Relaxed structures: Bi on Cd2SeTe(001)

The contact is strained to fit the semiconductor's face, in one or more orientations, and the learned potential PET-MAD chose the terminations. DFT then relaxed each cell, with the semiconductor's middle held.

A periodic cell with two interfaces (Bi34Cd32Se16Te20), relaxed in r2SCAN:
102
Lattice="9.0005 0 0 0 9.0015 0 -3.483 5.0565 43.4549" pbc="T T T"
Cd 2.25 2.25 0
Cd 6.75 2.25 0
Cd 2.25 6.751 0
Cd 6.75 6.751 0
Te 0 2.25 1.693
Te 4.5 2.25 1.693
Te 0 6.751 1.693
Te 4.5 6.751 1.693
Cd 0 4.501 3.385
Cd 4.5 4.501 3.385
Cd 0 9.002 3.385
Cd 4.5 9.002 3.385
Se 2.25 4.501 4.854
Se 6.75 4.501 4.854
Se 2.25 9.002 4.854
Se 6.75 9.002 4.854
Cd 2.25 2.25 6.324
Cd 6.75 2.25 6.324
Cd 2.25 6.751 6.324
Cd 6.75 6.751 6.324
Te 0.003 2.249 8.018
Te 4.506 2.295 8.016
Te 0.003 6.75 8.018
Te 4.506 6.796 8.016
Cd 0.026 4.499 9.703
Cd 4.553 4.551 9.699
Cd 0.026 9 9.703
Cd 4.553 9.052 9.699
Se 2.291 4.657 11.148
Se 2.291 9.157 11.148
Se 6.786 4.395 11.183
Se 6.786 8.895 11.183
Cd 2.165 2.424 12.621
Cd 2.165 6.925 12.621
Cd 6.814 2.098 12.684
Cd 6.814 6.599 12.684
Te 4.454 1.657 14.245
Te 4.454 6.158 14.245
Te -0.028 3.089 14.255
Te -0.028 7.589 14.255
Bi 5.153 3.54 16.351
Bi 5.153 8.04 16.351
Bi 0.918 5.837 16.483
Bi 0.918 10.337 16.483
Bi 2.672 3.371 18.031
Bi 7.229 6.023 17.988
Bi 2.672 7.872 18.031
Bi 7.229 10.524 17.988
Bi -0.973 3.651 20.013
Bi -0.973 8.152 20.013
Bi 3.943 5.963 20.271
Bi 3.943 10.464 20.271
Bi 5.606 3.574 21.778
Bi 1.274 6.035 21.755
Bi 5.606 8.075 21.778
Bi 1.274 10.536 21.755
Bi 2.073 3.721 23.739
Bi 2.073 8.222 23.739
Bi 7.039 6.075 24.018
Bi 7.039 10.576 24.018
Bi -0.384 3.737 25.509
Bi 4.358 6.047 25.464
Bi -0.384 8.238 25.509
Bi 4.358 10.548 25.464
Bi 5.131 3.716 27.477
Bi 5.131 8.217 27.477
Bi 1.213 6.228 27.816
Bi 1.213 10.728 27.816
Bi -1.56 6.153 29.053
Bi -1.561 10.654 29.053
Bi 2.68 3.902 29.352
Bi 2.68 8.403 29.352
Bi -1.179 3.682 31.239
Bi -1.179 8.182 31.239
Te 5.237 7.37 32.422
Te 5.237 11.871 32.422
Te 1.311 7.152 32.573
Te 1.311 11.653 32.573
Cd 5.496 5.1 34.155
Cd 5.496 9.6 34.155
Cd 1.023 4.898 34.266
Cd 1.023 9.399 34.266
Se -1.263 5.048 35.65
Se 3.29 5.062 35.704
Se -1.263 9.548 35.65
Se 3.29 9.563 35.704
Cd -1.233 7.307 37.131
Cd 3.267 7.307 37.131
Cd -1.233 11.808 37.131
Cd 3.267 11.808 37.131
Te 1.017 7.307 38.824
Te 5.517 7.307 38.824
Te 1.017 11.808 38.824
Te 5.517 11.808 38.824
Cd 1.017 5.056 40.515
Cd 5.517 5.056 40.515
Cd 1.017 9.557 40.515
Cd 5.517 9.557 40.515
Se -1.233 5.056 41.985
Se 3.267 5.056 41.985
Se -1.233 9.557 41.985
Se 3.267 9.557 41.985
